Relaxed structures: Zn0.375Cd0.625Se/Hg0.125Zn0.5625Cd0.3125Se on InP(001)

Each layer is strained to the substrate's lattice, and an alloy is one quasirandom cell.

Bulk Hg0.125Zn0.5625Cd0.3125Se, strained in its (001) plane (5 Cd, 2 Hg, 16 Se and 9 Zn atoms), relaxed in r2SCAN+rVV10:
32
Lattice="8.3226 0 0 0 8.3226 0 0 0 11.6134" pbc="T T T"
Zn 0.078 4.184 0.688
Zn 4.103 4.184 0.685
Hg 0.087 8.285 0.695
Zn 4.097 8.296 0.686
Se 6.25 4.176 1.894
Se 6.118 8.309 2.04
Se 2.092 4.178 2.138
Se 2.229 8.319 2.277
Zn 2.122 2.129 3.561
Hg 6.191 2.136 3.581
Zn 2.118 6.205 3.559
Cd 6.193 6.188 3.578
Se 0.113 6.239 4.944
Se 0.125 2.082 4.982
Se 4.029 2.206 5.125
Se 4.034 6.123 5.083
Cd 0.054 4.179 6.577
Zn 4.091 4.188 6.578
Cd 0.066 8.303 6.566
Cd 4.105 8.307 6.56
Se 6.121 4.271 7.961
Se 2.194 4.16 8.124
Se 6.247 8.211 8.093
Se 2.086 0.002 8.249
Zn 2.119 2.115 9.51
Cd 6.193 2.119 9.496
Zn 2.116 6.208 9.506
Zn 6.198 6.2 9.493
Se 0.007 6.104 10.779
Se 0.112 2.206 10.879
Se 4.145 6.239 10.911
Se 4.039 2.079 11.013

A superlattice of the two layers (21 Cd, 4 Hg, 48 Se and 23 Zn atoms), relaxed in r2SCAN:
96
Lattice="8.3226 0 0 0 8.3226 0 0 0 35.4546" pbc="T T T"
Zn 0.048 0.078 0.755
Cd 4.135 0.06 0.8
Cd 0.05 4.134 0.775
Cd 4.129 4.126 0.863
Se 6.379 0.139 2.206
Se 1.959 0.135 2.297
Se 6.274 4.054 2.371
Se 2.064 4.059 2.467
Cd 6.308 6.308 3.74
Zn 2.046 2.046 3.841
Zn 6.303 2.048 3.785
Cd 2.039 6.311 3.813
Se 4.189 1.957 5.111
Se 8.321 2.078 5.253
Se 4.194 6.35 5.293
Se 8.312 6.244 5.433
Zn 0.009 0.039 6.679
Zn 4.186 0.037 6.656
Zn 0.003 4.122 6.688
Cd 4.176 4.103 6.676
Se 2.096 0.017 7.995
Se 6.256 0.018 8.007
Se 1.97 4.162 8.14
Se 6.37 4.162 8.15
Cd 2.026 2.034 9.682
Cd 6.31 2.036 9.683
Cd 2.03 6.306 9.693
Cd 6.307 6.306 9.695
Se 4.17 2.056 11.182
Se 4.17 6.262 11.237
Se 0.003 1.95 11.364
Se 0.004 6.379 11.416
Cd 4.179 0.028 12.85
Cd 4.182 4.13 12.773
Cd 8.313 4.139 12.832
Zn 8.314 0.035 12.892
Se 1.99 0.105 14.33
Se 6.342 0.097 14.376
Se 2.114 4.041 14.377
Se 6.219 4.049 14.426
Zn 2.098 2.063 15.82
Cd 2.095 6.246 15.796
Zn 6.229 2.063 15.868
Cd 6.23 6.246 15.879
Se 4.137 2.042 17.241
Se 0.029 2.173 17.17
Se 0.036 6.119 17.399
Se 4.127 6.246 17.457
Zn 4.125 0.041 18.718
Zn 0.073 4.079 18.722
Zn 4.125 4.092 18.673
Hg 0.091 0.063 18.785
Se 6.245 4.109 19.933
Se 6.116 0.007 20.107
Se 2.11 4.101 20.145
Se 2.253 0.014 20.317
Zn 2.116 6.174 21.548
Zn 2.118 2.111 21.631
Cd 6.185 6.161 21.575
Hg 6.175 2.127 21.684
Se 0.111 6.227 22.95
Se 0.123 2.075 23.052
Se 4.025 6.107 23.094
Se 4.01 2.191 23.201
Cd 0.045 4.191 24.622
Zn 4.079 4.19 24.616
Cd 0.059 8.276 24.608
Cd 4.095 8.274 24.602
Se 6.105 4.272 26
Se 6.233 8.213 26.142
Se 2.187 4.164 26.167
Se 2.078 0.001 26.302
Zn 6.162 6.199 27.532
Zn 2.112 2.123 27.565
Cd 6.165 2.127 27.55
Zn 2.107 6.205 27.553
Se 8.306 6.086 28.798
Se 0.095 2.224 28.924
Se 4.123 6.229 28.975
Se 4.021 2.097 29.095
Hg 0.076 8.272 30.297
Zn 0.058 4.197 30.358
Zn 4.081 4.198 30.408
Zn 4.077 8.292 30.356
Se 6.252 4.219 31.605
Se 6.126 8.29 31.665
Se 2.041 4.214 31.857
Se 2.178 8.297 31.917
Zn 2.063 2.103 33.188
Hg 6.25 2.112 33.198
Zn 2.062 6.246 33.309
Cd 6.256 6.241 33.294
Se 4.029 2.122 34.633
Se 0.121 1.999 34.686
Se 4.055 6.226 34.743
Se 0.103 6.364 34.805
